Relaxed structures from a DFT study of an N vacancy near the interface of Si3N4 on the polar faces of Al0.25Ga0.75N

They can include metastable forms and reference structures, such as a clean host or a free molecule. Learned potentials proposed many of the starting structures, and made any amorphous part.

A periodic cell (Al20Ga55H21N145Si50, net moment 1 μB), relaxed in r2SCAN:
291
Lattice="11.4786 0 0 -0.4415 11.4701 0 -0.3003 -0.2072 23.7841" pbc="T T T"
H 7.33 10.263 0.04
N 10.214 1.169 0.478
N 0.063 6.601 0.525
N 9.2 4.38 0.671
N 4.306 11.101 0.726
N 7.018 1.956 0.767
N 3.869 2.658 0.766
N 0.781 3.48 0.809
N 6.122 5.006 0.794
N 2.142 8.878 0.841
N 10.577 9.656 0.819
N 1.647 0.392 0.932
N 3.129 5.775 0.938
N 8.324 7.348 0.927
N 5.259 8.011 0.977
N 7.486 10.4 1.027
Ga 8.764 2.475 1.238
Al 0.419 1.651 1.349
Ga 10.159 7.831 1.326
Al 9.266 10.944 1.32
Ga 6.546 0.256 1.407
Ga 3.368 0.877 1.424
Ga 5.707 3.155 1.382
Ga 2.614 4.054 1.412
Ga 10.985 4.84 1.378
Ga 1.817 7.023 1.357
Al 0.854 10.165 1.409
Ga 7.87 5.551 1.451
Al 4.782 6.24 1.477
Ga 3.92 9.337 1.476
Ga 7.007 8.606 1.556
N 8.805 2.499 3.247
N 9.243 10.922 3.236
N 0.37 1.737 3.263
N 5.675 3.301 3.343
N 10.985 4.826 3.294
N 10.12 7.825 3.288
N 0.872 10.062 3.319
N 6.537 0.192 3.359
N 3.501 0.942 3.371
N 2.595 4.031 3.373
N 7.845 5.529 3.373
N 4.835 6.304 3.389
N 1.753 7.095 3.359
N 3.91 9.317 3.408
N 6.965 8.597 3.464
Ga 1.696 0.43 3.913
Ga 10.111 1.227 3.939
Ga 7.011 1.997 3.922
Ga 9.223 4.27 3.945
Al 3.052 5.805 3.914
Ga 10.561 9.633 3.928
Ga 3.916 2.738 3.978
Ga 0.825 3.501 3.95
Al 6.104 5.035 3.971
Ga -0.015 6.591 3.979
Ga 8.35 7.327 3.977
Al 5.225 8.066 4.005
Al 2.152 8.842 3.983
Ga 7.467 10.422 3.965
Ga 4.355 11.134 4.027
N 3.003 5.832 5.842
N 1.702 0.453 5.886
N 10.106 1.22 5.892
N 6.997 1.95 5.896
N 3.904 2.743 5.922
N 0.785 3.536 5.909
N 9.264 4.291 5.896
N 6.117 5.032 5.856
N -0.022 6.549 5.933
N 8.346 7.352 5.913
N 5.196 8.124 5.888
N 2.172 8.844 5.888
N 10.544 9.644 5.879
N 7.43 10.451 5.918
N 4.377 11.124 5.979
Al 6.554 0.208 6.527
Ga 8.77 2.493 6.509
Ga 5.678 3.25 6.529
Ga 2.577 4.042 6.517
Al 10.993 4.795 6.515
Ga 7.884 5.549 6.492
Ga 4.781 6.312 6.506
Al 1.728 7.088 6.482
Ga 10.123 7.865 6.528
Ga 6.983 8.638 6.496
Al 3.899 9.361 6.516
Ga 0.84 10.138 6.543
Ga 9.219 10.909 6.539
Ga 3.461 0.958 6.557
Ga 0.393 1.732 6.552
N 6.539 0.218 8.432
N 10.995 4.792 8.413
N 7.83 5.555 8.428
N 1.727 7.099 8.373
N 6.948 8.629 8.442
N 3.922 9.333 8.408
N 3.425 1.003 8.521
N 0.42 1.701 8.525
N 8.761 2.504 8.453
N 5.634 3.284 8.488
N 2.613 4.007 8.479
N 4.83 6.318 8.468
N 10.11 7.912 8.47
N 0.849 10.193 8.517
N 9.215 10.916 8.492
Ga 9.202 4.315 9.025
Al 6.109 5.035 9.042
Ga -0.036 6.605 9.024
Ga 8.316 7.363 9.008
Al 5.223 8.095 9.019
Ga 10.09 1.237 9.108
Ga 6.983 2 9.09
Al 3.901 2.758 9.096
Ga 0.842 3.518 9.127
Ga 3.022 5.818 9.079
Ga 2.154 8.86 9.108
Ga 7.43 10.411 9.08
Ga 4.312 11.137 9.063
Al 1.72 0.455 9.165
Ga 10.562 9.695 9.185
N 9.189 4.326 10.95
N 6.125 5.014 10.937
N -0.022 6.654 10.948
N 8.337 7.394 10.918
N 5.206 8.103 10.906
N 3.9 2.774 10.996
N 2.959 5.855 11.025
N 7.427 10.424 11.044
N 4.262 11.061 11.006
N 1.686 0.463 11.091
N 10.067 1.306 11.055
N 7.037 1.992 11.063
N 0.811 3.504 11.128
N 2.174 8.818 11.079
N 10.556 9.765 11.207
Ga 10.962 4.879 11.524
Ga 4.779 6.291 11.537
Ga 6.463 0.179 11.594
Al 8.784 2.592 11.577
Ga 5.667 3.243 11.622
Ga 7.854 5.636 11.58
Ga 10.09 7.913 11.6
Ga 6.978 8.61 11.557
Al 3.922 9.28 11.599
Ga 3.473 0.98 11.708
Al 0.351 1.715 11.652
Al 1.665 7.083 11.675
Ga 2.597 4.07 11.762
Ga 9.127 11.035 11.754
Ga 0.939 10.13 11.87
H 0.234 1.511 13.232
H 3.713 1.143 13.287
N 6.089 0.038 13.429
N 8.938 2.968 13.382
N 10.777 5.229 13.45
N 4.996 6.148 13.432
N 6.964 8.319 13.449
N 8.058 5.8 13.499
N 1.379 7.178 13.548
N 9.972 7.847 13.495
N 2.932 4.309 13.634
N 4.042 8.722 13.552
N 5.562 3.175 13.723
N 9.009 0.019 13.813
N 1.565 9.857 13.828
H 6.533 3.435 13.938
H -0.034 4.562 13.87
Si 9.132 4.593 13.93
H 4.242 9.659 13.942
Si 8.375 7.449 14.012
Si 5.472 7.654 14.037
Si -0.233 6.871 14.113
Si 4.532 4.699 14.18
H 0.426 2.665 14.282
Si 2.37 8.366 14.319
Si 5.602 1.378 14.447
H 9.311 10.998 14.363
Si 6.945 11.214 14.501
Si 8.833 1.746 14.564
N 0.534 3.406 14.988
Si 2.15 3.932 15.095
Si 0.895 10.627 15.129
N 7.253 1.422 15.153
N 1.533 0.83 15.405
N 10.668 10.681 15.54
N 9.182 4.341 15.597
N 3.356 2.785 15.69
N 5.665 7.707 15.748
N 8.437 7.904 15.722
N 4.655 0.511 15.78
N 10.087 1.857 15.769
N 6.573 10.233 15.827
N 4.671 4.91 15.903
N -0.413 6.825 15.863
Si 10.598 3.48 16.017
N 2.799 8.059 16.013
Si -0.101 0.839 16.142
Si 3.034 1.223 16.142
H 9.022 5.131 16.207
N 1.909 5.287 16.218
Si 7.006 8.632 16.317
H 6.446 2.174 16.846
Si 4.523 3.428 16.795
Si 9.782 7.623 16.75
Si 4.362 7.971 16.761
N 1.269 10.032 16.771
Si 5.23 10.895 16.802
Si 3.405 5.463 17.005
Si 0.462 5.776 16.992
Si -0.379 10.233 17.165
N 4.201 9.617 17.412
N 5.738 2.507 17.512
N 11.052 4.234 17.454
Si 2.483 9.165 17.473
H 6.797 6.065 17.662
N 2.674 1.394 17.813
N 10.278 8.949 17.797
N -0.122 0.363 17.864
N 9.377 6.47 17.94
N 3.478 4.071 18.019
N 4.045 6.726 17.95
N 6.985 8.807 18.024
N 6.715 0.141 18.128
H 2.092 0.665 18.202
N 0.581 6.765 18.427
H 8.69 2.156 18.628
Si 7.897 6.037 18.638
Si 2.634 2.817 18.774
Si 7.322 10.389 18.803
Si 5.879 1.447 18.933
Si 10.04 3.908 18.895
N 9.633 2.231 18.997
N 8.335 4.462 19.18
Si 10.544 6.543 19.224
N 2.122 8.812 19.21
Si 10.374 0.714 19.273
N 8.975 10.722 19.334
Si 10.093 9.327 19.502
Si 4.243 6.16 19.633
Si 6.419 8.195 19.619
N 1.199 2.994 19.755
Si 1.591 7.231 19.781
N 10.904 4.999 19.917
N 5.432 4.9 19.997
N 3.649 2.501 20.095
N 2.53 5.799 20.096
N 7.46 6.9 20.082
N 6.371 2.519 20.21
N 4.848 7.722 20.23
N 9.881 7.798 20.185
N 6.687 9.759 20.212
N 2.303 0.278 20.289
Si 7.104 4.09 20.288
Si 3.979 0.841 20.383
Si 1.076 4.615 20.445
N -0.008 9.897 20.434
Si 1.741 10.033 20.438
Si 4.883 3.423 20.637
Si 1.206 1.544 20.858
N 11.04 0.904 20.986
H -0.364 10.71 20.958
Si 8.667 7.356 21.32
N 0.703 7.33 21.397
H 0.172 8.202 21.367
Si 4.383 8.627 21.628
N 3.009 9.748 21.689
Si 7.201 10.002 21.791
N 7.367 4.307 22.029
N 8.347 0.209 22.062
N 4.24 0.919 22.138
N 0.766 4.781 22.162
N 9.551 6.001 22.201
N 8.159 8.671 22.24
N 1.722 2.249 22.349
N 4.564 3.648 22.3
H 7.58 0.777 22.448
Si 9.814 1.2 22.377
N 10.118 2.985 22.365
H 5.522 6.124 22.418
N 5.459 9.871 22.373
Si -0.162 6.205 22.487
Si 8.98 4.373 22.678
Si 4.055 10.83 22.747
Si 3.488 2.357 22.813
Si 5.809 4.737 22.833
Si 0.397 3.287 22.868
H 1.912 8.676 23.603
H 10.224 9.43 23.579
H 7.962 7.328 23.7
H 4.945 7.814 23.73

A periodic cell (Al20Ga55H21N145Si50, charge +1), relaxed in r2SCAN:
291
Lattice="11.4786 0 0 -0.4415 11.4701 0 -0.3003 -0.2072 23.7841" pbc="T T T"
H 7.297 10.289 0.039
N 10.21 1.172 0.466
N 0.066 6.607 0.532
N 9.199 4.386 0.671
N 4.3 11.099 0.74
N 7.013 1.958 0.756
N 3.863 2.669 0.776
N 0.779 3.487 0.815
N 6.122 5.013 0.787
N 2.142 8.881 0.829
N 10.577 9.66 0.815
N 1.645 0.395 0.918
N 3.128 5.785 0.922
N 8.323 7.354 0.916
N 5.26 8.028 0.925
N 7.49 10.406 1.02
Ga 8.757 2.481 1.244
Al 0.419 1.655 1.35
Ga 10.161 7.837 1.331
Al 9.27 10.947 1.324
Ga 6.555 0.266 1.427
Ga 3.358 0.887 1.433
Ga 5.706 3.162 1.386
Ga 2.614 4.069 1.422
Ga 10.983 4.843 1.388
Ga 1.817 7.027 1.37
Al 0.854 10.17 1.408
Ga 7.869 5.555 1.456
Al 4.781 6.253 1.46
Ga 3.918 9.334 1.476
Ga 7.007 8.614 1.555
N 8.802 2.502 3.245
N 9.243 10.926 3.234
N 0.37 1.74 3.26
N 5.675 3.306 3.341
N 10.983 4.829 3.298
N 10.118 7.829 3.287
N 0.874 10.066 3.315
N 6.537 0.197 3.365
N 3.498 0.946 3.372
N 2.595 4.04 3.376
N 7.844 5.535 3.371
N 4.836 6.316 3.372
N 1.752 7.099 3.36
N 3.91 9.317 3.401
N 6.963 8.601 3.456
Ga 1.694 0.433 3.921
Ga 10.111 1.231 3.942
Ga 7.009 2.004 3.933
Al 3.054 5.813 3.92
Ga 10.562 9.637 3.931
Ga 3.915 2.743 3.982
Ga 0.824 3.504 3.955
Ga 9.221 4.273 3.95
Al 6.101 5.043 3.969
Ga -0.018 6.595 3.984
Ga 8.348 7.331 3.981
Al 5.225 8.071 4.009
Al 2.151 8.847 3.987
Ga 7.468 10.424 3.97
Ga 4.352 11.136 4.03
N 3.003 5.836 5.843
N 1.7 0.456 5.889
N 10.104 1.224 5.892
N 6.995 1.954 5.899
N 3.903 2.746 5.923
N 0.784 3.538 5.91
N 9.262 4.294 5.897
N 6.114 5.037 5.853
N -0.024 6.553 5.934
N 8.344 7.355 5.913
N 5.196 8.127 5.888
N 2.172 8.848 5.888
N 10.544 9.646 5.88
N 7.429 10.453 5.919
N 4.375 11.126 5.979
Al 6.553 0.21 6.53
Ga 8.769 2.495 6.514
Ga 5.676 3.255 6.532
Ga 2.576 4.046 6.519
Al 10.991 4.797 6.518
Ga 7.881 5.552 6.495
Ga 4.78 6.316 6.511
Al 1.727 7.092 6.486
Ga 10.121 7.869 6.531
Ga 6.982 8.64 6.501
Al 3.898 9.364 6.521
Ga 0.839 10.141 6.548
Ga 9.218 10.912 6.542
Ga 3.459 0.961 6.561
Ga 0.392 1.734 6.557
N 6.537 0.218 8.434
N 10.992 4.793 8.415
N 7.828 5.556 8.43
N 1.725 7.101 8.376
N 6.946 8.629 8.445
N 3.921 9.334 8.411
N 3.424 1.005 8.524
N 0.419 1.702 8.529
N 8.758 2.504 8.456
N 5.633 3.286 8.49
N 2.611 4.009 8.48
N 4.828 6.32 8.47
N 10.107 7.913 8.472
N 0.848 10.196 8.523
N 9.213 10.918 8.494
Ga 9.199 4.315 9.028
Al 6.107 5.037 9.044
Ga -0.039 6.606 9.025
Ga 8.314 7.364 9.012
Al 5.222 8.096 9.023
Ga 10.088 1.238 9.111
Ga 6.981 2 9.093
Al 3.899 2.761 9.097
Ga 0.839 3.52 9.128
Ga 3.02 5.82 9.08
Ga 2.152 8.861 9.11
Ga 7.428 10.411 9.081
Ga 4.311 11.139 9.062
Al 1.72 0.458 9.169
Ga 10.56 9.696 9.186
N 6.122 5.015 10.938
N -0.026 6.654 10.95
N 8.334 7.394 10.924
N 5.205 8.103 10.911
N 3.898 2.776 10.999
N 9.185 4.323 10.953
N 2.957 5.855 11.027
N 7.427 10.421 11.045
N 4.26 11.061 11.008
N 1.692 0.468 11.104
N 10.065 1.304 11.059
N 7.033 1.987 11.069
N 0.807 3.504 11.129
N 2.171 8.819 11.082
N 10.554 9.766 11.21
Ga 10.957 4.878 11.522
Ga 4.776 6.29 11.538
Ga 6.463 0.172 11.595
Al 8.78 2.588 11.58
Ga 5.667 3.245 11.623
Ga 7.851 5.634 11.578
Ga 10.088 7.913 11.601
Ga 6.975 8.61 11.561
Al 3.92 9.279 11.598
Ga 3.483 0.984 11.7
Al 0.348 1.717 11.656
Al 1.661 7.082 11.672
Ga 2.591 4.071 11.76
Ga 9.124 11.034 11.752
Ga 0.935 10.13 11.867
H 0.229 1.507 13.236
H 3.809 1.171 13.3
N 6.073 -0.002 13.429
N 8.925 2.962 13.389
N 10.771 5.223 13.449
N 4.987 6.144 13.438
N 8.05 5.795 13.5
N 1.374 7.176 13.547
N 9.968 7.842 13.499
N 6.959 8.317 13.459
N 2.924 4.299 13.634
N 4.036 8.718 13.556
N 5.551 3.173 13.717
N 8.987 0.017 13.822
N 1.558 9.86 13.832
H 6.521 3.42 13.949
H -0.041 4.553 13.867
Si 9.125 4.588 13.929
H 4.24 9.658 13.936
Si 8.37 7.44 14.007
Si 5.466 7.649 14.037
Si -0.237 6.863 14.108
Si 4.526 4.69 14.177
H 0.411 2.654 14.278
Si 2.364 8.367 14.309
Si 5.545 1.353 14.409
H 9.29 10.994 14.366
Si 6.925 11.208 14.508
Si 8.8 1.742 14.568
N 0.52 3.394 14.987
N 7.211 1.414 15.145
Si 2.137 3.919 15.089
Si 0.868 10.621 15.127
N 1.492 0.822 15.426
N 10.64 10.661 15.544
N 9.177 4.338 15.597
N 3.339 2.767 15.691
N 8.432 7.888 15.725
N 4.618 0.485 15.777
N 10.055 1.847 15.784
N 5.662 7.699 15.757
N 6.565 10.23 15.85
N 4.664 4.894 15.905
N -0.414 6.812 15.864
Si 10.587 3.466 16.013
N 2.794 8.056 16.008
Si 3.002 1.21 16.148
Si -0.146 0.817 16.156
H 9.028 5.133 16.203
N 1.906 5.275 16.215
Si 7.006 8.624 16.306
Si 9.778 7.601 16.743
H 6.413 2.135 16.835
Si 4.508 3.411 16.79
Si 4.352 7.955 16.76
N 1.246 10.021 16.77
Si 5.193 10.885 16.79
Si 3.399 5.446 17.005
Si 0.461 5.757 16.988
Si -0.404 10.204 17.161
Si 2.467 9.147 17.446
N 4.195 9.598 17.432
N 5.717 2.482 17.511
N 11.05 4.208 17.459
H 6.793 6.061 17.683
N 2.643 1.381 17.82
N 10.251 8.928 17.8
N -0.188 0.311 17.886
N 9.385 6.44 17.931
N 3.468 4.058 18.021
N 4.036 6.714 17.953
N 7.001 8.785 18.04
N 6.669 0.122 18.149
H 2.044 0.661 18.199
N 0.588 6.743 18.428
H 8.703 2.138 18.56
Si 7.924 5.974 18.623
Si 2.621 2.806 18.776
Si 7.241 10.368 18.809
Si 5.848 1.452 18.941
Si 10.053 3.868 18.902
N 9.61 2.195 19.015
N 8.335 4.412 19.173
Si 10.555 6.509 19.211
N 2.122 8.797 19.183
Si 10.323 0.67 19.302
N 8.884 10.658 19.401
Si 10.082 9.294 19.5
Si 4.227 6.154 19.636
Si 6.481 8.068 19.562
N 1.191 2.991 19.762
Si 1.591 7.227 19.786
N 10.899 4.977 19.924
N 5.429 4.907 19.998
N 3.65 2.493 20.087
N 2.53 5.798 20.107
N 7.514 6.843 20.086
N 6.352 2.513 20.219
N 4.897 7.716 20.211
N 9.913 7.765 20.176
N 6.453 9.715 20.233
N 2.28 0.287 20.301
Si 7.105 4.068 20.295
Si 3.958 0.837 20.42
N -0.004 9.893 20.405
Si 1.75 10.045 20.368
Si 1.073 4.61 20.455
Si 4.869 3.431 20.639
Si 1.182 1.548 20.863
H -0.355 10.696 20.947
N 11.02 0.887 20.994
Si 4.776 9.223 21.017
Si 8.713 7.34 21.316
N 0.723 7.345 21.413
H 0.181 8.209 21.372
N 3.209 9.815 21.492
Si 7.264 10.06 21.791
N 8.35 0.247 22.032
N 7.368 4.31 22.028
N 8.209 8.72 22.139
N 4.218 0.934 22.168
N 0.771 4.79 22.169
N 9.561 6.008 22.212
N 4.55 3.663 22.299
H 7.577 0.793 22.439
Si 9.825 1.219 22.385
N 1.711 2.254 22.35
N 10.124 2.996 22.363
H 5.527 6.132 22.409
N 5.545 9.975 22.413
Si -0.146 6.214 22.505
Si 8.982 4.375 22.684
Si 3.476 2.374 22.829
Si 5.805 4.744 22.831
Si 4.092 10.858 22.785
Si 0.399 3.299 22.878
H 1.898 8.647 23.592
H 10.232 9.437 23.575
H 7.96 7.288 23.689
H 5.011 7.864 23.692

A periodic cell (Al20Ga55H21N145Si50, charge +1), relaxed in r2SCAN:
291
Lattice="11.4786 0 0 -0.4415 11.4701 0 -0.3003 -0.2072 23.7841" pbc="T T T"
H 7.306 10.282 0.032
N 10.206 1.172 0.469
N 0.05 6.589 0.516
N 9.178 4.382 0.68
N 6.069 4.985 0.739
N 7.002 1.949 0.759
N 3.857 2.657 0.787
N 0.763 3.481 0.821
N 2.125 8.868 0.848
N 10.565 9.651 0.814
N 4.283 11.072 0.822
N 1.637 0.386 0.944
N 3.106 5.772 0.917
N 8.299 7.343 0.905
N 5.241 8.019 0.917
N 7.473 10.398 1.019
Ga 8.746 2.472 1.247
Ga 10.143 7.825 1.317
Al 9.258 10.942 1.319
Ga 6.539 0.256 1.431
Al 0.409 1.649 1.357
Ga 5.695 3.148 1.393
Ga 2.597 4.059 1.425
Ga 10.967 4.838 1.39
Ga 7.825 5.543 1.429
Al 4.758 6.244 1.443
Ga 1.797 7.017 1.362
Al 0.842 10.157 1.419
Ga 3.345 0.875 1.472
Ga 6.986 8.605 1.548
Ga 3.894 9.301 1.518
N 8.791 2.499 3.247
N 9.232 10.923 3.232
N 0.36 1.738 3.269
N 5.664 3.303 3.344
N 10.97 4.827 3.299
N 10.105 7.824 3.277
N 0.862 10.061 3.327
N 6.529 0.194 3.372
N 3.486 0.945 3.401
N 2.583 4.036 3.379
N 7.822 5.53 3.351
N 4.824 6.312 3.362
N 1.739 7.094 3.36
N 3.898 9.306 3.434
N 6.95 8.598 3.452
Ga 1.679 0.429 3.933
Ga 10.1 1.228 3.944
Ga 7 2 3.936
Ga 9.204 4.274 3.942
Al 3.042 5.811 3.917
Ga 10.548 9.631 3.929
Ga 3.905 2.744 3.992
Ga 0.812 3.503 3.959
Al 6.087 5.042 3.967
Ga -0.03 6.593 3.982
Ga 8.335 7.326 3.969
Al 5.218 8.062 4.016
Al 2.136 8.839 3.998
Ga 7.459 10.421 3.97
Ga 4.346 11.132 4.04
N 2.998 5.84 5.843
N 1.693 0.457 5.9
N 10.098 1.226 5.895
N 6.989 1.957 5.902
N 3.897 2.75 5.931
N 0.777 3.541 5.914
N 9.253 4.298 5.892
N 6.107 5.04 5.852
N -0.03 6.556 5.933
N 8.338 7.356 5.904
N 5.192 8.126 5.894
N 2.163 8.849 5.898
N 10.537 9.648 5.88
N 7.424 10.454 5.92
N 4.37 11.129 5.989
Al 6.549 0.213 6.532
Ga 8.763 2.5 6.512
Ga 5.672 3.259 6.534
Ga 2.569 4.051 6.521
Al 10.983 4.802 6.516
Ga 7.875 5.557 6.491
Ga 4.774 6.318 6.514
Al 1.72 7.093 6.488
Ga 10.114 7.87 6.529
Ga 6.98 8.641 6.499
Al 3.893 9.364 6.522
Ga 9.213 10.915 6.541
Ga 3.453 0.964 6.565
Ga 0.385 1.738 6.56
Ga 0.831 10.142 6.554
N 6.538 0.226 8.436
N 10.99 4.803 8.413
N 7.828 5.567 8.427
N 1.723 7.108 8.378
N 6.948 8.636 8.443
N 3.92 9.342 8.414
N 3.423 1.014 8.531
N 0.419 1.71 8.534
N 8.758 2.514 8.456
N 5.632 3.296 8.493
N 2.609 4.018 8.482
N 4.827 6.329 8.473
N 10.105 7.921 8.472
N 0.847 10.204 8.53
N 9.215 10.925 8.493
Ga 9.198 4.327 9.025
Al 6.109 5.048 9.043
Ga -0.041 6.616 9.026
Ga 8.315 7.373 9.015
Al 5.224 8.108 9.022
Ga 10.087 1.247 9.109
Ga 6.982 2.009 9.092
Al 3.898 2.772 9.097
Ga 0.837 3.531 9.126
Ga 3.019 5.83 9.079
Ga 2.153 8.868 9.112
Ga 7.431 10.418 9.078
Ga 4.311 11.146 9.061
Al 1.72 0.467 9.174
Ga 10.559 9.703 9.188
N 9.188 4.342 10.95
N 6.128 5.033 10.936
N 8.34 7.409 10.928
N 5.214 8.126 10.911
N 3.901 2.792 11.002
N 2.963 5.87 11.025
N -0.021 6.669 10.952
N 7.436 10.432 11.04
N 4.265 11.075 11.01
N 1.699 0.482 11.118
N 10.068 1.318 11.056
N 7.037 2.001 11.068
N 0.809 3.52 11.127
N 2.178 8.83 11.084
N 10.56 9.778 11.213
Ga 10.96 4.894 11.522
Ga 4.784 6.315 11.526
Ga 6.475 0.182 11.588
Al 8.785 2.607 11.572
Ga 5.674 3.266 11.618
Ga 7.856 5.652 11.585
Ga 10.093 7.926 11.609
Ga 6.984 8.626 11.568
Al 3.925 9.294 11.605
Ga 3.496 1 11.686
Al 0.348 1.736 11.657
Al 1.668 7.094 11.675
Ga 2.59 4.089 11.757
Ga 9.13 11.047 11.751
Ga 0.942 10.137 11.871
H 0.214 1.55 13.235
H 3.894 1.208 13.305
N 6.088 -0.01 13.419
N 8.943 2.988 13.377
N 5.003 6.187 13.42
N 10.781 5.24 13.451
N 8.06 5.819 13.508
N 9.982 7.859 13.51
N 6.976 8.35 13.47
N 2.922 4.338 13.631
N 1.39 7.177 13.552
N 4.044 8.738 13.566
N 5.559 3.211 13.703
N 9.001 0.029 13.814
N 1.567 9.855 13.829
H 6.528 3.457 13.936
H -0.028 4.572 13.863
Si 9.136 4.609 13.931
H 4.238 9.681 13.944
Si 8.382 7.465 14.025
Si 5.48 7.683 14.045
Si 4.524 4.741 14.147
Si -0.221 6.877 14.113
H 0.436 2.687 14.27
Si 2.375 8.368 14.324
Si 5.536 1.362 14.363
H 9.305 11.006 14.358
Si 8.82 1.757 14.541
Si 6.936 11.226 14.507
N 0.546 3.413 14.993
N 7.224 1.44 15.101
Si 2.162 3.944 15.099
Si 0.869 10.615 15.118
N 1.5 0.824 15.357
N 10.644 10.671 15.538
N 9.194 4.356 15.6
N 3.374 2.775 15.659
N 8.446 7.917 15.746
N 4.638 0.517 15.76
N 10.067 1.866 15.767
N 5.673 7.739 15.764
N 4.655 4.95 15.866
N -0.382 6.829 15.868
N 6.579 10.284 15.88
Si 10.607 3.485 16.009
N 2.792 8.061 16.027
Si -0.127 0.834 16.123
Si 3.009 1.21 16.081
H 9.05 5.154 16.204
N 1.942 5.25 16.283
Si 7.017 8.666 16.329
H 6.624 2.282 16.6
Si 4.604 3.443 16.675
Si 9.812 7.629 16.75
Si 4.354 7.962 16.769
N 1.246 10.029 16.766
Si 5.177 10.919 16.798
Si 0.486 5.773 17.004
Si 3.442 5.414 17.058
Si -0.4 10.231 17.162
N 5.966 2.679 17.299
N 4.19 9.617 17.425
N 11.069 4.223 17.456
Si 2.465 9.173 17.474
H 6.857 6.081 17.64
N 2.611 1.308 17.732
N 10.264 8.957 17.812
N -0.162 0.347 17.861
N 9.444 6.468 17.939
N 3.624 3.97 18.017
N 4.069 6.707 17.971
H 1.975 0.62 18.106
N 6.995 8.861 18.051
N 6.559 0.215 18.197
H 8.87 2.169 18.312
N 0.621 6.767 18.437
Si 7.962 6.054 18.613
Si 2.872 2.639 18.732
Si 6.021 1.775 18.752
Si 7.231 10.456 18.822
Si 10.083 3.91 18.903
N 9.643 2.235 18.973
N 8.424 4.528 19.222
Si 10.605 6.501 19.248
N 2.116 8.831 19.235
Si 10.349 0.712 19.277
N 8.896 10.723 19.362
Si 10.053 9.311 19.507
N 4.304 1.979 19.62
Si 6.454 8.163 19.598
Si 4.279 6.231 19.683
Si 1.617 7.24 19.796
N 1.64 2.979 19.892
N -0.442 4.931 19.914
N 5.442 4.875 20.017
N 2.586 5.826 20.115
N 7.475 6.888 20.072
N 6.605 2.582 20.153
N 9.897 7.763 20.18
N 4.865 7.851 20.201
N 6.507 9.791 20.227
N 2.284 0.244 20.319
Si 7.171 4.197 20.314
Si 4.028 0.412 20.523
Si 1.244 4.608 20.469
N -0.071 9.897 20.466
Si 1.681 9.999 20.499
Si 5.019 3.274 20.564
Si 4.605 9.527 20.843
Si 1.248 1.514 20.89
N 11.043 0.957 20.952
H -0.411 10.724 20.971
Si 8.686 7.359 21.318
N 0.705 7.313 21.39
H 0.152 8.171 21.366
N 2.985 9.677 21.746
Si 7.191 10.068 21.806
N 8.348 0.249 22.044
N 7.34 4.375 22.054
N 4.154 0.848 22.222
N 4.509 3.522 22.173
N 0.82 4.765 22.171
N 9.562 5.994 22.186
N 8.159 8.723 22.155
Si 9.812 1.233 22.382
N 1.691 2.195 22.408
N 10.106 3.008 22.371
H 5.332 6.071 22.369
N 5.449 10.02 22.353
H 7.585 0.803 22.458
Si -0.14 6.18 22.483
Si 8.964 4.386 22.702
Si 5.721 4.709 22.777
Si 3.446 2.288 22.855
Si 0.394 3.287 22.882
Si 3.98 10.752 22.88
H 1.927 8.668 23.611
H 10.23 9.436 23.573
H 7.93 7.299 23.68
H 4.965 7.894 23.682
